Relaxed structures from a DFT study of interstitial H near the interface of Al2O3 on Si(001)

They can include metastable forms and reference structures, such as a clean host or a free molecule. Learned potentials proposed many of the starting structures, and made any amorphous part.

A periodic cell (Al54H5O93Si104, net moment 1 μB), relaxed in r2SCAN:
256
Lattice="10.8885 0 0 0 10.8885 0 0.0498 0.3116 31.9149" pbc="T T T"
O 1.444 4.237 0.037
O 4.016 7.084 0.099
Si 8.363 2.577 0.546
Si 0.231 5.29 0.525
Si 5.092 5.917 0.527
Si 5.996 10.425 0.491
Si 7.726 8.758 0.635
Si 10.688 0.438 0.677
Si 2.556 3.182 0.695
Si 3.032 8.25 0.712
Si 6.859 1.334 1.837
Si 1.372 6.958 1.805
Si 6.788 6.97 1.832
Si 9.558 4.162 1.872
Si 9.484 9.695 1.876
Si 1.423 1.545 1.959
Si 4.098 4.335 1.98
Si 4.304 9.672 1.998
Si 5.506 2.832 3.149
Si 8.187 5.585 3.147
Si 2.834 0.147 3.232
Si 0.021 8.312 3.166
Si 8.2 0.135 3.345
Si 10.891 2.856 3.322
Si 2.699 5.656 3.306
Si 5.535 8.265 3.374
Si 6.852 4.209 4.538
Si 9.522 6.967 4.54
Si 1.408 9.663 4.549
Si 4.146 1.532 4.597
Si 1.376 4.252 4.647
Si 9.563 1.497 4.681
Si 4.102 6.946 4.672
Si 6.871 9.644 4.706
Si 5.497 5.554 5.947
Si 10.876 5.627 5.948
Si 0.071 0.123 5.965
Si 5.481 0.157 5.988
Si 2.773 2.879 5.969
Si 8.191 2.887 5.978
Si 2.75 8.33 5.979
Si 8.233 8.287 6.011
Si 1.414 1.501 7.332
Si 4.172 4.195 7.328
Si 9.556 4.248 7.339
H 1.821 5.137 7.295
Si 6.844 6.919 7.336
Si 1.356 6.989 7.33
Si 4.109 9.679 7.347
Si 9.601 9.667 7.338
Si 6.855 1.509 7.353
Si 2.755 0.141 8.71
Si 8.234 0.137 8.688
Si 0.031 2.86 8.683
Si 5.506 2.866 8.708
Si 2.764 5.542 8.656
Si 8.206 5.588 8.714
Si 0.038 8.344 8.732
Si 5.482 8.301 8.686
Si 4.124 1.508 10.039
Si 1.392 4.219 10.042
Si 6.865 9.661 10.039
Si 9.569 1.501 10.084
Si 6.858 4.224 10.076
Si 4.137 6.941 10.071
Si 9.561 6.978 10.059
Si 1.4 9.68 10.101
Si 5.522 0.172 11.368
Si 2.748 2.846 11.39
Si 8.182 2.851 11.447
Si 0.043 5.612 11.377
Si 5.538 5.605 11.443
Si 2.759 8.289 11.424
Si 8.208 8.317 11.444
Si 0.028 0.139 11.478
Si 4.163 4.173 12.698
Si 9.542 4.286 12.717
Si 4.184 9.681 12.677
Si 1.405 1.517 12.813
Si 6.831 1.476 12.842
Si 1.381 6.929 12.789
Si 6.903 6.959 12.861
Si 9.52 9.677 12.857
Si 2.822 5.514 14.013
Si 10.845 2.937 14.066
Si 5.527 8.415 14.108
Si 2.854 10.985 14.065
Si 5.449 2.856 14.172
Si 8.272 5.565 14.237
Si 10.875 8.271 14.175
Si 8.15 0.141 14.285
Si 4.147 6.968 15.267
Si 1.444 4.188 15.373
Si 1.433 9.671 15.376
Si 9.497 1.654 15.53
Si 6.824 4.189 15.544
Si 4.099 1.466 15.565
Si 9.596 6.936 15.695
Si 6.763 9.675 15.726
Si 0.458 0.602 16.424
Si 2.159 2.279 16.579
Si 2.67 8.135 16.624
Si 5.681 5.897 16.652
Si 0.518 5.801 16.766
Si 7.968 8.091 17.038
Si 5.587 0.424 17.103
Si 7.951 2.723 17.051
O 1.572 7.014 17.174
O 6.847 6.894 17.302
O 6.961 1.377 17.518
H 4.883 5.355 17.769
O 3.598 8.72 17.798
H 0.145 0.312 17.852
O 2.202 2.351 18.242
O 0.429 5.031 18.21
O 8.514 8.746 18.406
O 8.283 3.346 18.48
O 5.187 0.37 18.741
Al 1.615 0.849 19.289
Al 1.069 3.624 19.252
O 1.508 10.024 19.28
Al 7.021 0.884 19.415
Al 3.741 8.267 19.457
O 8.783 0.609 19.606
O 2.512 4.67 19.587
O 5.443 7.621 19.593
O 0.345 2.05 19.682
O 5.435 4.695 19.826
Al 1.172 6.047 19.752
O 7.931 5.617 19.861
Al 8.65 9.635 19.939
Al 6.268 6.16 20.025
O 2.259 7.472 20.005
O 10.7 7.205 20.093
Al 7.628 3.78 20.15
O 6.583 2.293 20.322
O 6.909 10.163 20.325
Al 4.437 0.2 20.428
Al 0.866 8.779 20.356
O 2.892 1.044 20.516
Al 9.833 1.602 20.63
Al 3.916 4.425 20.57
O 0.293 4.677 20.581
Al 9.13 6.633 20.705
O 4.288 9.392 20.712
O 10.179 9.628 20.805
Al 6.032 8.704 20.98
O 8.089 8.109 21.092
O 9.074 3.135 21.164
O 4.141 3.033 21.627
O 6.113 6.625 21.779
O 5.23 0.728 21.933
O 10.62 0.931 22.044
O 3.417 5.496 21.998
Al 2.819 1.907 22.064
Al 5.855 2.498 22.07
O 6.934 4.058 22.055
Al 10.446 4.435 22.147
O 1.388 9.211 22.112
O 9.093 5.691 22.235
O 1.531 3.115 22.378
Al 10.651 10.035 22.518
Al 4.66 6.466 22.749
O 6.228 9.135 22.747
O 7.374 1.668 22.91
Al 8.216 8.445 22.894
Al 6.677 10.929 22.914
Al 8.333 3.118 22.974
Al 2.183 4.645 22.972
O 0.729 5.605 23.058
Al 7.231 5.575 23.099
O 10.006 8.303 23.18
O 2.185 0.892 23.338
O 3.991 7.962 23.265
O 8.363 10.218 23.254
O 10.077 3.17 23.448
Al 2.437 8.769 23.411
Al 0.434 1.807 23.513
Al 10.913 6.99 23.949
O 5.299 2.729 23.968
O 5.496 5.569 23.983
O 7.664 7.147 23.961
O 10.761 10.819 24.246
O 7.958 4.347 24.31
Al 4.991 9.176 24.281
O 3.002 4.127 24.424
O 5.746 10.826 24.508
O 1.474 7.841 24.576
Al 4.762 4.205 24.707
O 3.213 9.758 24.725
Al 9.146 10.485 24.841
Al 2.157 0.445 25.092
Al 5.085 1.422 25.093
O 1.048 2.058 25.298
O 10.257 6.159 25.358
Al 8.877 5.062 25.594
Al 7.408 7.677 25.649
O 5.719 8.286 25.648
O 3.456 1.577 25.705
O 8.561 9.047 25.703
Al 2.322 3.164 25.852
O 8.569 0.612 26.189
Al 2.01 8.441 26.199
O 7.725 6.095 26.447
O 1.445 10.222 26.437
O 4.499 4.343 26.485
O 1.854 4.916 26.543
O 5.885 2.019 26.565
O 9.879 4.223 26.812
O 3.478 7.437 26.758
Al 0.288 5.746 26.913
Al 3.395 5.703 27.06
Al 7.365 1.373 27.178
O 0.809 7.522 27.183
Al 5.191 8.11 27.418
Al 8.235 9.753 27.366
O 2.736 2.895 27.735
Al 4.731 2.864 27.676
O 7.258 8.289 27.682
Al 0.415 10.862 27.741
Al 9.68 2.979 27.994
O 9.945 9.723 27.961
O 7.969 2.651 28.177
Al 7.621 6.588 28.172
O 7.058 10.889 28.216
O 10.622 1.52 28.335
O 5.661 6.543 28.265
O 4.686 9.427 28.376
O 9.444 6.885 28.527
Al 10.65 8.131 28.484
O 0.523 5.226 28.681
O 4.434 1.354 28.772
O 3.321 5.28 28.844
Al 2.705 1.541 28.948
Al 1.912 4.194 28.877
O 1.802 10.939 28.933
O 5.606 3.776 28.954
Al 5.457 10.754 29.117
O 7.965 5.225 29.296
Al 5.005 5.399 29.415
Al 7.287 3.637 29.529
Al 9.818 5.409 29.617
O 9.911 3.515 29.683
O 1.649 2.691 29.896
O 0.571 8.577 29.89
Al 10.853 2.074 30.18
Al 1.404 9.941 30.375
O 5.701 10.916 30.837
O 0.393 0.428 31.029
O 5.524 5.551 31.034
O 7.533 3.158 31.152
O 10.293 6.015 31.167
H 8.193 8.691 31.164
H 3.422 2.867 31.533
O 2.623 9.621 31.503
O 9.782 1.985 31.88

A periodic cell (Al54H5O93Si104, net moment 1 μB), relaxed in r2SCAN:
256
Lattice="10.8885 0 0 0 10.8885 0 0.0498 0.3116 31.9149" pbc="T T T"
O 1.44 4.235 0.041
O 4.026 7.09 0.108
Si 8.363 2.577 0.549
Si 0.229 5.291 0.528
Si 5.097 5.917 0.533
Si 5.996 10.424 0.494
Si 7.726 8.756 0.642
Si 10.69 0.438 0.681
Si 2.554 3.183 0.699
Si 3.034 8.25 0.718
Si 6.858 1.333 1.839
Si 1.375 6.956 1.81
Si 6.793 6.969 1.846
Si 9.557 4.162 1.878
Si 9.486 9.692 1.88
Si 1.423 1.547 1.963
Si 4.096 4.338 1.984
Si 4.304 9.673 2.004
Si 2.834 0.151 3.236
Si 5.507 2.835 3.15
Si 8.196 5.586 3.166
Si 0.026 8.309 3.172
Si 8.199 0.133 3.346
Si 10.891 2.857 3.328
Si 2.7 5.656 3.315
Si 5.53 8.262 3.382
Si 6.85 4.208 4.546
Si 4.152 1.531 4.6
Si 9.548 6.956 4.563
Si 1.407 9.67 4.552
Si 9.559 1.497 4.681
Si 1.381 4.25 4.655
Si 4.093 6.949 4.687
Si 6.875 9.639 4.707
Si 0.062 0.122 5.961
Si 5.488 0.156 5.988
Si 2.768 2.865 5.969
Si 8.186 2.882 5.978
Si 5.492 5.552 5.953
Si 10.896 5.615 5.976
Si 2.737 8.34 5.985
Si 8.24 8.283 6.012
H 2.747 5.577 6.965
Si 1.408 1.489 7.328
Si 4.157 4.191 7.33
Si 9.547 4.242 7.337
Si 6.847 6.917 7.334
Si 1.36 6.994 7.348
Si 4.106 9.687 7.341
Si 9.592 9.675 7.34
Si 6.856 1.505 7.355
Si 2.751 0.139 8.709
Si 8.232 0.141 8.684
Si 0.02 2.849 8.672
Si 5.506 2.85 8.708
Si 2.771 5.59 8.673
Si 8.204 5.586 8.714
Si 5.487 8.311 8.673
Si 0.02 8.356 8.723
Si 4.123 1.5 10.036
Si 1.386 4.215 10.014
Si 6.866 9.665 10.036
Si 9.565 1.498 10.085
Si 6.853 4.219 10.069
Si 4.144 6.949 10.053
Si 9.555 6.984 10.052
Si 1.388 9.681 10.095
Si 5.52 0.169 11.365
Si 2.746 2.845 11.372
Si 8.178 2.85 11.442
Si 0.041 5.615 11.357
Si 5.533 5.602 11.43
Si 2.752 8.289 11.41
Si 8.204 8.317 11.44
Si 0.025 0.139 11.477
Si 4.156 4.174 12.686
Si 9.543 4.287 12.705
Si 4.18 9.676 12.669
Si 1.402 1.52 12.804
Si 6.828 1.475 12.837
Si 1.378 6.926 12.776
Si 6.896 6.96 12.852
Si 9.516 9.677 12.853
Si 2.818 5.513 14.006
Si 10.843 2.939 14.059
Si 5.521 8.413 14.104
Si 2.851 10.985 14.055
Si 5.443 2.856 14.162
Si 8.27 5.565 14.225
Si 10.873 8.268 14.165
Si 8.146 0.141 14.28
Si 4.142 6.965 15.263
Si 1.441 4.188 15.368
Si 1.431 9.67 15.366
Si 9.494 1.655 15.523
Si 6.821 4.188 15.533
Si 4.095 1.465 15.557
Si 9.592 6.935 15.687
Si 6.759 9.675 15.721
Si 0.455 0.6 16.417
Si 2.156 2.278 16.573
Si 5.68 5.895 16.646
Si 2.666 8.135 16.618
Si 0.513 5.801 16.761
Si 7.946 2.724 17.044
Si 7.965 8.092 17.032
Si 5.584 0.424 17.098
O 1.565 7.016 17.168
O 6.844 6.893 17.294
O 6.958 1.377 17.512
H 0.143 0.31 17.845
H 4.886 5.348 17.763
O 3.593 8.719 17.793
O 2.198 2.349 18.237
O 0.427 5.032 18.206
O 8.51 8.745 18.401
O 8.276 3.349 18.473
O 5.184 0.37 18.736
Al 1.067 3.623 19.247
Al 1.613 0.849 19.287
O 1.505 10.024 19.277
Al 7.018 0.884 19.411
Al 3.738 8.268 19.452
O 8.78 0.609 19.602
O 2.511 4.669 19.582
O 5.44 7.622 19.587
O 0.342 2.05 19.678
Al 1.169 6.046 19.749
O 5.432 4.695 19.823
O 7.927 5.618 19.857
Al 8.646 9.635 19.936
Al 6.264 6.161 20.021
O 2.256 7.471 20.001
Al 7.624 3.78 20.146
O 10.698 7.205 20.091
O 6.579 2.292 20.319
O 6.905 10.163 20.321
Al 4.436 0.2 20.425
Al 0.863 8.779 20.354
O 2.891 1.045 20.513
Al 9.83 1.602 20.627
Al 3.913 4.425 20.568
O 0.293 4.675 20.578
Al 9.127 6.635 20.702
O 4.285 9.392 20.709
O 10.176 9.628 20.802
Al 6.029 8.702 20.978
O 8.086 8.11 21.089
O 9.071 3.135 21.159
O 4.139 3.034 21.625
O 6.109 6.628 21.775
O 5.227 0.728 21.931
O 10.618 0.931 22.041
O 3.414 5.495 21.995
Al 2.82 1.904 22.062
Al 5.853 2.498 22.067
O 6.932 4.058 22.053
Al 10.443 4.437 22.144
O 1.386 9.21 22.109
O 9.09 5.691 22.231
O 1.532 3.112 22.378
Al 10.649 10.034 22.515
Al 4.657 6.467 22.746
O 6.225 9.136 22.744
O 7.372 1.668 22.907
Al 8.214 8.445 22.892
Al 6.674 10.929 22.913
Al 8.331 3.118 22.97
Al 2.181 4.644 22.971
O 0.727 5.604 23.056
Al 7.229 5.575 23.097
O 10.004 8.303 23.177
O 2.184 0.888 23.335
O 3.989 7.963 23.263
O 8.361 10.218 23.253
O 10.075 3.17 23.443
Al 2.435 8.769 23.409
Al 0.434 1.808 23.509
Al 10.911 6.99 23.948
O 5.298 2.729 23.967
O 5.494 5.569 23.979
O 7.662 7.147 23.958
O 10.76 10.818 24.244
O 7.957 4.347 24.308
Al 4.989 9.176 24.28
O 3.001 4.129 24.424
O 5.743 10.826 24.506
O 1.472 7.841 24.574
Al 4.761 4.206 24.706
O 3.211 9.756 24.727
Al 9.145 10.485 24.84
Al 2.155 0.445 25.09
Al 5.084 1.423 25.092
O 1.047 2.059 25.294
O 10.257 6.158 25.357
Al 8.876 5.061 25.593
Al 7.407 7.678 25.648
O 5.718 8.286 25.647
O 3.455 1.576 25.702
O 8.561 9.047 25.701
Al 2.322 3.163 25.851
O 8.567 0.612 26.187
Al 2.011 8.442 26.196
O 7.725 6.095 26.445
O 1.443 10.224 26.437
O 4.5 4.345 26.484
O 1.854 4.915 26.546
O 5.885 2.019 26.564
O 9.878 4.223 26.811
O 3.478 7.438 26.757
Al 0.288 5.747 26.913
Al 3.396 5.704 27.06
Al 7.364 1.373 27.178
O 0.809 7.523 27.181
Al 5.192 8.11 27.417
Al 8.235 9.753 27.365
O 2.738 2.895 27.734
Al 4.733 2.866 27.677
O 7.257 8.289 27.68
Al 0.415 10.862 27.743
Al 9.68 2.98 27.995
O 9.944 9.723 27.959
O 7.969 2.651 28.178
Al 7.621 6.588 28.172
O 7.058 10.889 28.216
O 10.622 1.521 28.336
O 5.661 6.543 28.265
O 4.687 9.428 28.376
O 9.444 6.886 28.527
Al 10.65 8.132 28.482
O 0.522 5.227 28.681
O 4.436 1.355 28.773
O 3.322 5.28 28.844
Al 2.707 1.542 28.948
Al 1.912 4.194 28.872
O 1.803 10.94 28.934
O 5.607 3.778 28.956
Al 5.458 10.754 29.118
O 7.965 5.226 29.297
Al 5.006 5.401 29.417
Al 7.288 3.638 29.531
Al 9.819 5.41 29.618
O 9.91 3.515 29.685
O 1.65 2.693 29.894
O 0.571 8.579 29.888
Al 10.854 2.076 30.182
Al 1.405 9.942 30.377
O 5.701 10.912 30.84
O 0.395 0.43 31.032
O 5.524 5.554 31.037
O 7.534 3.16 31.154
O 10.292 6.015 31.169
H 8.19 8.684 31.172
H 3.422 2.87 31.536
O 2.622 9.618 31.507
O 9.783 1.985 31.884

A periodic cell (Al54H5O93Si104, net moment 1 μB), relaxed in r2SCAN:
256
Lattice="10.8885 0 0 0 10.8885 0 0.0498 0.3116 31.9149" pbc="T T T"
O 1.452 4.249 0.03
O 4.025 7.086 0.096
Si 8.369 2.581 0.545
Si 0.237 5.298 0.521
Si 5.102 5.92 0.525
Si 6.004 10.431 0.487
Si 7.735 8.765 0.633
Si 10.695 0.442 0.677
Si 2.562 3.192 0.69
Si 3.04 8.252 0.706
Si 6.866 1.339 1.835
Si 1.379 6.965 1.803
Si 6.798 6.976 1.83
Si 9.567 4.167 1.871
Si 9.491 9.7 1.877
Si 1.429 1.556 1.953
Si 4.105 4.342 1.979
Si 4.311 9.676 1.99
Si 5.515 2.838 3.145
Si 8.2 5.593 3.148
Si 2.841 0.155 3.218
Si 0.029 8.318 3.168
Si 8.207 0.141 3.345
Si 0.012 2.865 3.324
Si 2.706 5.663 3.306
Si 5.541 8.271 3.368
Si 6.86 4.216 4.535
Si 9.545 6.961 4.548
Si 1.413 9.683 4.541
Si 4.157 1.529 4.585
Si 9.567 1.507 4.68
Si 1.389 4.257 4.652
Si 4.103 6.961 4.669
Si 6.88 9.646 4.703
Si 5.504 5.569 5.938
Si 0.074 0.135 5.964
Si 5.491 0.161 5.983
Si 2.788 2.872 5.96
Si 8.198 2.898 5.98
Si 0.013 5.634 5.966
Si 8.245 8.288 6.007
Si 2.751 8.355 5.97
Si 1.419 1.51 7.334
Si 6.856 1.518 7.349
Si 4.186 4.198 7.308
Si 9.566 4.254 7.343
Si 6.85 6.926 7.333
Si 1.363 7.024 7.325
Si 4.113 9.691 7.341
Si 9.6 9.679 7.336
H 1.851 4.659 7.481
Si 2.69 5.517 8.606
Si 2.754 0.143 8.709
Si 8.224 0.138 8.687
Si 0.028 2.859 8.697
Si 5.5 2.871 8.709
Si 8.207 5.59 8.714
Si 5.472 8.297 8.678
Si 0.038 8.352 8.721
Si 4.119 1.51 10.039
Si 4.121 6.923 10.05
Si 6.855 9.657 10.037
Si 9.561 1.495 10.086
Si 1.378 4.211 10.074
Si 6.855 4.226 10.075
Si 9.563 6.982 10.054
Si 1.393 9.683 10.099
Si 5.514 0.169 11.366
Si 2.743 2.838 11.403
Si 8.174 2.847 11.447
Si 0.029 5.613 11.389
Si 5.523 5.602 11.435
Si 2.749 8.277 11.412
Si 8.202 8.315 11.44
Si 0.021 0.136 11.481
Si 4.158 4.171 12.701
Si 9.529 4.282 12.722
Si 4.174 9.671 12.669
Si 1.397 1.51 12.819
Si 6.823 1.473 12.842
Si 1.373 6.928 12.792
Si 6.893 6.958 12.854
Si 9.512 9.673 12.857
Si 2.816 5.512 14.014
Si 10.837 2.935 14.068
Si 5.519 8.413 14.104
Si 2.845 10.974 14.065
Si 5.442 2.851 14.173
Si 8.257 5.562 14.237
Si 10.867 8.269 14.176
Si 8.143 11.027 14.284
Si 4.139 6.967 15.266
Si 1.438 4.185 15.373
Si 1.423 9.667 15.38
Si 9.489 1.652 15.53
Si 6.812 4.186 15.548
Si 4.091 1.458 15.562
Si 9.586 6.932 15.694
Si 6.756 9.672 15.725
Si 0.45 0.6 16.425
Si 2.153 2.275 16.578
Si 2.662 8.132 16.625
Si 5.672 5.896 16.654
Si 0.511 5.798 16.766
Si 7.961 8.088 17.038
Si 5.581 0.421 17.103
Si 7.944 2.721 17.051
O 1.565 7.01 17.175
O 6.839 6.891 17.303
O 6.955 1.375 17.518
H 4.87 5.359 17.77
O 3.593 8.716 17.797
H 0.138 0.31 17.854
O 2.2 2.348 18.241
O 0.424 5.027 18.21
O 8.508 8.745 18.404
O 8.278 3.344 18.48
O 5.181 0.368 18.741
Al 1.612 0.847 19.289
Al 1.067 3.622 19.251
O 1.506 10.022 19.278
Al 7.018 0.882 19.415
Al 3.737 8.266 19.456
O 8.78 0.608 19.605
O 2.51 4.669 19.584
O 5.44 7.621 19.592
O 0.341 2.049 19.68
O 5.433 4.695 19.825
Al 1.169 6.046 19.75
O 7.928 5.616 19.86
Al 8.646 9.634 19.938
Al 6.266 6.16 20.024
O 2.256 7.47 20.005
Al 7.625 3.779 20.15
O 10.698 7.204 20.091
O 6.579 2.291 20.322
O 6.905 10.162 20.325
Al 4.433 0.198 20.429
Al 0.864 8.778 20.355
O 2.889 1.043 20.517
Al 9.83 1.601 20.629
Al 3.914 4.425 20.569
O 0.292 4.676 20.581
Al 9.128 6.632 20.704
O 4.285 9.39 20.713
O 10.177 9.627 20.803
Al 6.029 8.702 20.981
O 8.087 8.108 21.091
O 9.071 3.134 21.163
O 4.138 3.033 21.626
O 6.11 6.626 21.777
O 5.228 0.727 21.933
O 10.619 0.931 22.042
O 3.415 5.495 21.996
Al 2.817 1.906 22.063
Al 5.853 2.497 22.07
O 6.932 4.057 22.055
Al 10.444 4.434 22.147
O 1.386 9.211 22.111
O 9.091 5.69 22.234
O 1.529 3.114 22.378
Al 10.649 10.034 22.516
Al 4.658 6.466 22.748
O 6.225 9.135 22.746
O 7.372 1.668 22.909
Al 8.215 8.444 22.893
Al 6.675 10.929 22.913
Al 8.331 3.117 22.973
Al 2.182 4.644 22.972
O 0.728 5.604 23.058
Al 7.23 5.575 23.098
O 10.005 8.303 23.178
O 2.183 0.891 23.337
O 3.989 7.962 23.264
O 8.361 10.218 23.252
O 10.075 3.168 23.448
Al 2.436 8.77 23.41
Al 0.432 1.806 23.513
Al 10.912 6.991 23.948
O 5.298 2.729 23.967
O 5.494 5.569 23.981
O 7.663 7.147 23.959
O 10.759 10.82 24.244
O 7.957 4.347 24.309
Al 4.99 9.176 24.28
O 3.001 4.127 24.422
O 5.745 10.826 24.508
O 1.473 7.842 24.575
Al 4.761 4.205 24.706
O 3.213 9.759 24.725
Al 9.144 10.487 24.839
Al 2.158 0.446 25.091
Al 5.085 1.422 25.093
O 1.047 2.058 25.297
O 10.256 6.16 25.358
Al 8.876 5.062 25.593
Al 7.407 7.678 25.648
O 5.718 8.286 25.648
O 3.456 1.577 25.705
O 8.56 9.049 25.7
Al 2.321 3.166 25.852
O 8.569 0.615 26.186
Al 2.01 8.442 26.197
O 7.725 6.096 26.445
O 1.444 10.223 26.435
O 4.498 4.345 26.484
O 1.854 4.918 26.54
O 5.886 2.022 26.563
O 9.879 4.224 26.811
O 3.478 7.438 26.758
Al 0.288 5.747 26.912
Al 3.394 5.704 27.06
Al 7.365 1.375 27.177
O 0.809 7.524 27.181
Al 5.191 8.11 27.417
Al 8.235 9.754 27.364
O 2.735 2.898 27.735
Al 4.732 2.866 27.675
O 7.258 8.289 27.681
Al 0.415 10.864 27.739
Al 9.681 2.981 27.994
O 9.944 9.725 27.958
O 7.97 2.652 28.178
Al 7.621 6.589 28.171
O 7.058 10.89 28.213
O 10.622 1.521 28.334
O 5.662 6.544 28.264
O 4.687 9.428 28.375
O 9.445 6.886 28.525
Al 10.65 8.133 28.482
O 0.524 5.228 28.68
O 4.434 1.355 28.77
O 3.322 5.281 28.844
Al 2.705 1.543 28.946
Al 1.913 4.195 28.88
O 1.803 10.94 28.93
O 5.606 3.777 28.953
Al 5.458 10.756 29.115
O 7.966 5.226 29.295
Al 5.007 5.401 29.414
Al 7.288 3.639 29.529
Al 9.819 5.411 29.616
O 9.913 3.517 29.683
O 1.651 2.692 29.897
O 0.57 8.579 29.888
Al 10.854 2.075 30.18
Al 1.406 9.942 30.373
O 5.708 10.921 30.834
O 0.397 0.429 31.029
O 5.53 5.552 31.032
O 7.538 3.162 31.152
O 10.295 6.019 31.165
H 8.205 8.699 31.163
H 3.431 2.88 31.528
O 2.63 9.621 31.495
O 9.787 1.987 31.878
